Relaxed structures from a DFT study of an N dangling bond (backed by two Si) near the interface of Si3N4 on Si(001)

They can include metastable forms and reference structures, such as a clean host or a free molecule. Learned potentials proposed many of the starting structures, and made any amorphous part.

A reaction's end (H19N72Si163, net moment 1 μB), relaxed in r2SCAN:
254
Lattice="11.5491 0 0 0 11.5491 0 0.5542 0.4135 28.1478" pbc="T T T"
N 6.859 3.531 0.034
Si 6.561 8.95 0.044
N 11.4 5.028 0.095
N 6.557 10.639 0.126
H 0.106 5.992 0.275
N 4.036 3.935 0.47
N 4.156 0.223 0.576
Si 9.712 0.459 0.8
Si 9.921 4.558 0.981
Si 9.716 8.47 0.974
Si 2.477 3.461 1.148
Si 5.638 3.8 1.218
Si 2.547 11.52 1.24
Si 2.811 7.727 1.328
Si 5.645 11.415 1.415
Si 5.207 7.835 1.546
Si 9.963 2.37 2.22
Si 2.121 5.666 2.346
Si 9.765 6.391 2.377
Si 5.881 5.81 2.511
Si 9.627 10.207 2.486
Si 5.988 1.918 2.581
Si 2.16 9.639 2.578
Si 2.263 1.806 2.708
Si 5.713 9.678 2.932
Si 8.032 2.164 3.728
Si 0.179 6.058 3.703
Si 0.196 2.15 3.791
Si 7.869 6.053 3.774
Si 0.095 9.886 3.769
Si 3.961 5.775 3.89
Si 7.821 9.85 3.955
Si 4.141 1.932 4.059
Si 3.836 9.736 4.222
Si 0.175 4.112 5.111
Si 7.923 4.082 5.119
Si 0.161 7.929 5.144
Si 0.158 0.226 5.196
Si 7.887 0.272 5.228
Si 7.847 7.889 5.244
Si 4.04 3.93 5.303
Si 3.943 7.703 5.321
Si 3.998 0.124 5.497
Si 9.821 4.063 6.519
Si 9.803 0.182 6.603
Si 2.055 4.035 6.563
Si 6.013 4.035 6.562
Si 5.924 7.841 6.602
Si 2.014 7.851 6.615
Si 9.803 7.863 6.556
Si 2.005 0.205 6.69
Si 6.006 0.188 6.687
Si 9.804 2.154 7.918
Si 9.805 5.953 7.939
Si 2.029 2.158 7.985
Si 5.97 2.15 7.981
Si 2.045 5.936 7.96
Si 5.96 5.935 7.962
Si 2.058 9.771 7.977
Si 5.964 9.759 7.977
Si 9.799 9.772 7.954
Si 3.998 2.158 9.293
Si 7.902 2.155 9.318
Si 11.703 5.937 9.341
Si 3.998 5.96 9.285
Si 7.879 5.952 9.314
Si 7.877 9.743 9.342
Si 4.01 9.779 9.307
Si 11.679 2.156 9.351
Si 11.708 9.75 9.356
Si 4.005 0.191 10.594
Si 7.883 0.189 10.604
Si 11.708 0.181 10.628
Si 3.989 4.073 10.678
Si 7.874 4.07 10.717
Si 11.707 4.066 10.745
Si 4.003 7.85 10.697
Si 7.864 7.823 10.741
Si 11.719 7.822 10.75
Si 5.938 0.232 11.918
Si 2.095 0.205 11.962
Si 5.904 4.088 12.039
Si 9.79 11.68 11.967
Si 2.105 4.08 12.097
Si 9.79 4.079 12.096
Si 2.111 7.833 12.125
Si 5.906 7.832 12.096
Si 9.787 7.788 12.111
Si 5.874 2.133 13.314
Si 9.8 2.066 13.271
Si 2.06 9.855 13.337
Si 5.956 9.877 13.266
Si 2.138 2.104 13.355
Si 9.789 9.767 13.35
Si 2.134 5.929 13.602
Si 5.871 5.916 13.555
Si 9.798 5.925 13.601
Si 7.846 2.038 14.53
Si 11.721 2.027 14.598
Si 4.036 10.024 14.577
Si 7.845 9.768 14.656
Si 11.694 9.78 14.721
Si 4.019 2.197 14.793
Si 7.798 5.862 14.917
Si 11.763 5.933 14.994
Si 4.021 5.926 15.115
Si 7.833 11.729 15.917
Si 4.117 8.22 15.975
Si 11.638 11.724 16.021
Si 4.006 0.284 16.129
Si 7.868 3.756 16.085
Si 11.715 3.793 16.104
Si 7.731 7.913 16.107
Si 11.834 7.992 16.253
Si 3.995 3.808 16.576
H 9.463 9.543 17.164
Si 9.672 0.642 17.276
Si 9.795 3.139 17.287
Si 9.738 7.965 17.403
Si 2.356 8.679 17.402
Si 6.021 11.707 17.393
Si 1.987 11.786 17.405
Si 5.899 8.541 17.475
Si 6.173 3.222 17.647
H 9.628 6.432 17.595
Si 1.81 3.309 17.736
N 6.067 10.141 18.19
N 2.11 10.247 18.265
N 1.628 1.64 18.484
N 6.28 1.554 18.458
N 2.774 7.435 18.555
N 5.659 7.378 18.742
H 6.388 6.672 18.802
N 9.813 3.953 18.888
N 6.657 4.335 18.949
N 1.343 4.522 18.946
H 11.591 7.167 18.911
H 6.798 10.103 18.912
N 4.026 5.1 19.441
Si 4.184 6.834 19.413
N 11.129 9.89 19.443
Si 9.922 11.145 19.4
Si 1.359 7.329 19.549
Si 9.827 8.708 19.63
Si 8.234 4.058 19.675
Si 11.337 4.239 19.762
Si 1.24 10.147 19.797
Si 0.782 1.364 20.051
N 8.747 10.07 20.128
N 10.665 0.874 20.206
Si 6.419 1.684 20.22
Si 5.378 4.301 20.193
Si 2.478 4.891 20.27
H 10.044 1.66 20.369
N 7.826 2.615 20.62
N 1.632 8.732 20.557
N 5.108 2.704 20.701
N 0.514 2.92 20.664
N 1.754 6.331 20.826
N 1.587 11.533 20.814
H 4.005 10.253 20.873
N 9.301 7.761 21.011
N 8.401 5.043 21.088
H 6.129 8.656 21.051
N 4.164 7.175 21.189
N 10.958 5.062 21.271
N 5.994 0.559 21.506
Si 2.585 7.727 21.537
H 6.527 5.792 21.61
Si 8.351 9.211 21.609
N 5.789 5.101 21.671
Si 9.602 6.146 21.689
N 6.624 9.216 21.745
N 3.099 4.373 21.818
N 3.99 10.393 21.885
Si 11.254 3.482 22.048
Si 8.304 3.584 21.998
Si 4.888 1.794 22.157
Si 4.292 5.704 22.217
Si 2.655 11.472 22.233
Si 5.703 10.57 22.294
N 3.174 1.573 22.365
N 9.789 2.771 22.384
H 11.598 8.762 22.492
Si 2.509 3.105 22.839
H 11.029 11.564 22.804
N 11.313 7.971 23.057
N 2.417 8.078 23.123
N 0.825 3.039 23.221
N 8.968 9.537 23.24
N 9.297 6.409 23.426
N 7.996 3.803 23.71
N 5.445 2.032 23.816
Si 9.822 8.079 23.835
N 2.102 10.837 23.811
N 10.896 11.521 23.814
N 8.226 0.939 23.859
Si 9.11 2.409 23.906
N 4.223 5.945 23.921
Si 1.11 7.428 23.94
N 6.054 10.821 24.005
N 1.361 5.785 24.093
H 4.442 7.92 24.244
Si 9.232 11.077 24.182
Si 2.674 9.246 24.324
Si 6.591 0.88 24.445
N 3.085 3.526 24.378
H 0.598 5.271 24.522
Si 8.394 5.32 24.483
Si 2.829 5.2 24.749
N 4.307 8.82 24.697
Si 11.987 2.741 24.844
Si 0.803 11.537 24.777
N 7.046 6.297 24.89
Si 5.498 5.636 25.023
N 10.28 2.506 25.077
Si 4.47 2.793 25.071
N 1.411 8.43 25.335
Si 5.563 9.768 25.29
N 1.297 1.483 25.536
N 10.101 8.393 25.56
N 5.242 4.135 25.796
N 11.947 4.083 25.905
N 8.815 10.835 25.86
N 9.114 4.878 26.017
N 6.58 1.006 26.189
N 11.892 10.712 26.15
N 3.928 1.728 26.316
Si 10.308 3.718 26.255
N 6.987 8.838 26.285
Si 11.668 9.033 26.268
Si 6.772 7.073 26.447
Si 8.824 9.223 26.358
N 2.815 5.336 26.49
N 4.753 10.576 26.525
N 5.196 6.516 26.574
Si 2.309 1.715 26.942
Si 5.039 0.632 27.003
H 4.041 10.034 26.997
Si 8.004 11.937 27.033
Si 4.443 5.061 27.074
Si 1.417 4.574 27.162
H 10.268 3.255 27.639
Si 8.583 5.081 27.685
N 7.793 6.582 27.693
Si 11.999 11.076 27.828
N 9.035 1.33 27.902
N 2.057 3.18 27.94
H 2.983 8.325 28.046
N 11.605 9.247 28.035
N 2.039 11.882 27.997
H 7.751 2.976 28.126
H 8.387 7.311 28.078
N 8.843 9.001 28.069
